Relaxed crystal structures

CuHgInTe3 (I-42d), relaxed in r2SCAN:
{"group": "I-42d", "cell": {"a": 6.326, "c": 38.331}, "sites": [["Hg", "4a", 0, 0, 0], ["Hg", "4b", 0, 0, 0.5], ["Cu", "8c", 0, 0, 0.164], ["In", "8c", 0, 0, 0.3341], ["Te", "8d", 0.2211, 0.25, 0.125], ["Te", "16e", 0.7685, 0.2688, 0.0454]]}
